Relaxed crystal structures

LiF (Fm-3m), relaxed in PBEsol:
{"group": "Fm-3m", "cell": {"a": 4.007}, "sites": [["Li", "4a", 0, 0, 0], ["F", "4b", 0.5, 0.5, 0.5]]}
